Relaxed structures from a DFT study of an O vacancy holding one H in amorphous In-Ga-Zn oxide (In:Ga:Zn = 2:3:1)

They can include metastable forms and reference structures, such as a clean host or a free molecule. Learned potentials proposed many of the starting structures, and made any amorphous part.

A periodic cell (Ga36HIn24O101Zn12, charge +1), relaxed in r2SCAN:
174
Lattice="12.9499 0 0 0 12.9499 0 0 0 12.9499" pbc="T T T"
In 11.659 3.083 0.176
O 0.249 6.951 0.192
O 8.004 6.438 0.341
O 0.382 1.683 0.427
Ga 0.037 12.786 0.397
Zn 9.922 10.313 0.451
O 6.253 8.77 0.593
O 5.163 0.871 0.718
Zn 9.629 5.527 0.838
O 6.687 11.403 0.827
O 1.44 11.76 1.087
O 2.663 2.481 1.44
In 6.603 5.263 1.354
O 3.064 5.478 1.382
O 9.459 11.935 1.474
In 3.026 0.246 1.569
O 10.21 2.05 1.572
In 12.132 8.333 1.605
Ga 8.444 2.503 1.708
O 12.653 4.122 1.706
O 5.571 3.465 1.784
Ga 7.749 12.471 1.827
In 1.063 5.678 1.858
O 1.923 8.532 1.858
O 10.472 6.799 1.997
O 12.021 12.579 1.955
In 3.922 7.762 2.068
Ga 6.579 9.863 2.079
O 8.381 4.294 2.23
O 10.173 9.504 2.254
O 7.487 1.156 2.551
In 0.805 2.458 2.587
O 5.566 6.504 2.63
Zn 5.55 1.249 2.703
In 3.723 3.937 2.738
Ga 10.899 0.859 2.763
O 4.904 9.559 2.791
O 4.415 12.466 2.899
O 7.689 8.476 2.988
Ga 9.469 8.01 3.075
In 0.59 11.641 3.115
O 0.11 6.946 3.152
O 12.803 9.603 3.225
Ga 9.581 11.073 3.229
O 1.709 0.596 3.303
O 7.591 11.201 3.297
Zn 11.488 5.986 3.643
O 12.121 1.892 3.715
O 1.706 4.111 3.675
Ga 1.498 8.631 3.727
Ga 4.057 10.885 3.752
Ga 6.701 7.197 3.89
O 4.406 2.144 3.989
O 3.05 7.634 4.021
O 10.118 12.733 4.048
Ga 8.576 4.314 4.114
O 2.242 10.604 4.151
O 9.308 2.512 4.446
O 8.146 6.155 4.421
O 4.379 4.763 4.641
O 10.598 7.591 4.566
O 10.321 4.919 4.731
Zn 2.892 1.147 4.771
O 9.978 10.201 4.783
O 7.077 3.512 4.953
In 11.823 9.307 5.144
Zn 6.87 11.726 5.114
In 11.223 3.002 5.186
Ga 5.279 3.265 5.187
O 12.567 11.631 5.157
O 5.007 11.073 5.303
O 5.778 7.701 5.352
In 3.947 6.587 5.531
Ga 1.533 4.241 5.556
O 0.812 8.689 5.604
O 6.887 0.606 5.749
Ga 8.021 2.033 5.706
Ga 11.015 12.621 5.696
Ga 9.498 6.611 5.778
O 12.663 4.246 6.05
O 2.367 2.701 6.119
O 1.975 5.941 6.173
In 1.449 11.316 6.192
O 8.61 8.207 6.279
O 2.744 0.053 6.365
O 11.233 1.345 6.488
Ga 9.338 9.983 6.49
O 7.529 10.457 6.539
Ga 6.82 8.484 6.66
Ga 1.073 7.406 6.891
O 5.303 2.805 6.962
Ga 4.356 10.751 6.963
O 10.036 11.767 7.036
O 11.059 9.303 7.211
O 2.709 10.164 7.337
Zn 5.813 0.822 7.398
O 8.607 2.568 7.395
O 9.767 6.001 7.487
O 4.446 6.151 7.533
O 12.338 6.888 7.528
Ga 2.383 1.522 7.557
O 5.422 9.339 7.626
Ga 12.278 5.027 7.709
Ga 5.091 4.434 7.892
O 0.366 11.441 8.001
O 5.149 12.028 8.073
O 6.971 7.378 8.221
In 10.368 1.925 8.337
Zn 6.699 10.823 8.255
O 2.007 7.735 8.448
In 11.385 11.027 8.467
O 0.91 4.676 8.596
Ga 8.662 6.891 8.665
O 11.374 3.772 8.818
O 6.697 4.455 8.785
O 7.132 0.92 8.882
O 3.611 3.946 8.883
Ga 11.493 7.956 8.881
Ga 7.464 2.761 9.022
In 5.059 7.801 9.043
In 0.767 0.216 9.122
O 3.655 1.317 9.071
In 2.596 5.793 9.08
O 11.429 0.338 9.296
O 9.644 8.423 9.279
In 1.988 9.716 9.358
O 12.531 9.36 9.636
Zn 4.107 12.45 9.749
O 7.769 10.921 9.775
Zn 0.246 3.518 9.933
O 9.057 2.882 10.043
O 2.278 11.785 10.009
Ga 4.238 2.739 10.089
O 3.968 9.241 10.078
H 2.019 1.944 10.179
O 8.605 5.916 10.25
O 4.478 6.138 10.25
O 11.658 6.58 10.254
Ga 7.357 12.698 10.285
Ga 9.081 9.789 10.41
In 10.337 4.778 10.493
O 10.56 10.941 10.477
O 5.99 2.727 10.626
In 6.567 5.581 10.641
O 1.233 2.055 10.744
O 6.463 7.815 11.017
O 5.673 12.516 11.006
Ga 10.769 12.849 11.013
O 1.838 5.931 11.088
O 8.848 0.225 11.242
Ga 12.431 10.139 11.39
O 12.398 4.329 11.511
Ga 0.051 6.106 11.474
O 1.334 9.737 11.584
Ga 9.083 2.085 11.735
O 12.432 12.099 11.724
O 10.882 1.605 11.817
O 3.517 3.239 11.803
In 4.848 9.084 11.947
Zn 2.337 11.453 12.027
O 8.829 9.294 12.146
In 3.61 5.605 12.196
O 2.796 0.419 12.41
O 5.676 4.957 12.436
Ga 2.132 2.123 12.527
O 9.914 4.162 12.499
Ga 7.571 8.009 12.506
In 5.599 2.702 12.713
O 4.079 10.864 12.73
Ga 5.324 12.198 12.782
O 7.747 2.401 12.943
O 3.634 7.661 12.87
Zn 1.772 8.398 12.885
O 11.662 9.56 12.925

A periodic cell (Ga36HIn24O101Zn12, charge +1), relaxed in HSE06:
174
Lattice="12.9499 0 0 0 12.9499 0 0 0 12.9499" pbc="T T T"
In 11.659 3.077 0.173
O 0.258 6.947 0.199
O 7.987 6.444 0.342
O 0.378 1.676 0.425
Zn 9.932 10.301 0.447
Ga 0.027 12.784 0.406
O 6.271 8.802 0.58
O 5.154 0.875 0.704
Zn 9.614 5.547 0.84
O 6.673 11.421 0.845
O 1.427 11.763 1.098
In 6.59 5.266 1.344
O 2.651 2.466 1.445
O 3.046 5.459 1.375
O 9.456 11.929 1.47
In 3.001 0.246 1.575
O 10.209 2.058 1.584
In 12.135 8.33 1.607
Ga 8.445 2.508 1.698
O 12.674 4.108 1.683
O 5.549 3.484 1.76
In 1.057 5.667 1.846
Ga 7.756 12.471 1.83
O 1.941 8.536 1.87
O 10.471 6.824 1.994
O 12.026 12.585 1.971
In 3.924 7.773 2.088
Ga 6.576 9.874 2.079
O 8.359 4.292 2.231
O 10.183 9.516 2.254
O 7.478 1.162 2.524
In 0.801 2.457 2.581
O 5.58 6.527 2.608
Zn 5.535 1.239 2.686
In 3.71 3.926 2.727
Ga 10.908 0.869 2.769
O 4.903 9.569 2.789
O 4.39 12.464 2.884
O 7.694 8.483 2.988
O 0.116 6.939 3.129
Ga 9.475 8.034 3.078
In 0.589 11.632 3.117
O 12.806 9.594 3.225
Ga 9.589 11.084 3.224
O 1.694 0.6 3.304
O 7.599 11.207 3.297
Zn 11.477 6.008 3.635
O 12.118 1.918 3.711
O 1.704 4.092 3.678
Ga 1.494 8.614 3.73
Ga 4.046 10.889 3.75
Ga 6.71 7.2 3.882
O 4.411 2.15 3.983
O 3.058 7.637 4.034
O 10.13 12.738 4.047
Ga 8.577 4.314 4.112
O 2.234 10.61 4.162
O 8.145 6.152 4.417
O 9.307 2.524 4.469
O 4.384 4.765 4.612
O 10.592 7.599 4.564
O 10.326 4.918 4.713
Zn 2.878 1.169 4.767
O 9.99 10.204 4.771
O 7.081 3.519 4.965
In 11.826 9.312 5.145
Zn 6.867 11.729 5.119
In 11.222 3.011 5.183
Ga 5.283 3.275 5.176
O 12.574 11.635 5.153
O 5.782 7.682 5.348
O 4.996 11.079 5.298
In 3.95 6.569 5.523
Ga 1.524 4.238 5.555
O 0.794 8.653 5.594
Ga 8.023 2.048 5.724
Ga 11.022 12.626 5.696
O 6.903 0.613 5.755
Ga 9.484 6.62 5.767
O 2.354 2.705 6.13
O 12.659 4.237 6.066
O 1.975 5.935 6.167
In 1.448 11.343 6.194
O 8.599 8.216 6.256
O 2.729 0.067 6.358
O 11.222 1.357 6.482
Ga 9.339 9.984 6.47
O 7.531 10.455 6.54
Ga 6.816 8.483 6.651
Ga 1.071 7.393 6.895
O 5.297 2.826 6.952
Ga 4.35 10.749 6.958
O 10.05 11.76 7.026
O 11.05 9.302 7.194
O 2.696 10.187 7.342
Zn 5.827 0.824 7.395
O 8.609 2.555 7.419
O 9.744 6.01 7.468
O 4.457 6.147 7.521
Ga 2.377 1.525 7.56
O 12.346 6.878 7.568
O 5.413 9.334 7.613
Ga 12.299 5.016 7.725
Ga 5.093 4.435 7.902
O 0.334 11.462 7.975
O 5.143 12.026 8.063
O 6.979 7.403 8.227
Zn 6.691 10.817 8.248
In 10.382 1.942 8.334
O 2.015 7.729 8.445
In 11.382 11.002 8.452
O 0.924 4.677 8.617
Ga 8.666 6.891 8.662
O 11.374 3.783 8.832
O 6.683 4.442 8.82
O 7.12 0.925 8.894
O 3.623 3.966 8.905
Ga 11.506 7.939 8.922
Ga 7.47 2.759 9.043
In 5.063 7.793 9.028
In 0.755 0.209 9.097
O 3.63 1.333 9.083
In 2.599 5.798 9.102
O 11.434 0.368 9.3
O 9.659 8.413 9.286
In 2.02 9.703 9.364
O 12.535 9.36 9.641
Zn 4.101 12.466 9.739
O 7.764 10.914 9.768
Zn 0.262 3.508 9.946
O 2.268 11.771 9.996
Ga 4.228 2.746 10.103
O 9.063 2.88 10.054
O 3.981 9.213 10.078
H 2.022 1.899 10.184
O 8.605 5.902 10.235
O 4.481 6.154 10.25
O 11.662 6.571 10.288
Ga 7.351 12.689 10.28
Ga 9.086 9.794 10.397
O 10.558 10.95 10.44
In 10.337 4.779 10.507
O 5.973 2.696 10.641
In 6.569 5.602 10.646
O 1.248 2.044 10.751
O 6.467 7.809 11.027
O 5.674 12.502 11.004
Ga 10.773 12.847 11
O 1.85 5.937 11.103
O 8.847 0.215 11.225
Ga 12.451 10.132 11.396
O 12.414 4.317 11.518
Ga 0.061 6.089 11.491
O 1.346 9.723 11.584
Ga 9.079 2.059 11.728
O 12.407 12.078 11.748
O 10.868 1.587 11.844
O 3.512 3.236 11.815
In 4.849 9.067 11.948
Zn 2.345 11.446 12.021
O 8.838 9.294 12.13
In 3.618 5.605 12.203
O 2.789 0.406 12.428
O 5.678 4.959 12.421
Ga 2.134 2.111 12.529
O 9.947 4.188 12.507
Ga 7.576 8.02 12.507
In 5.605 2.699 12.711
O 4.091 10.852 12.703
Ga 5.318 12.198 12.78
O 7.758 2.414 12.934
O 3.655 7.651 12.893
Zn 1.786 8.383 12.896
O 11.671 9.535 12.918
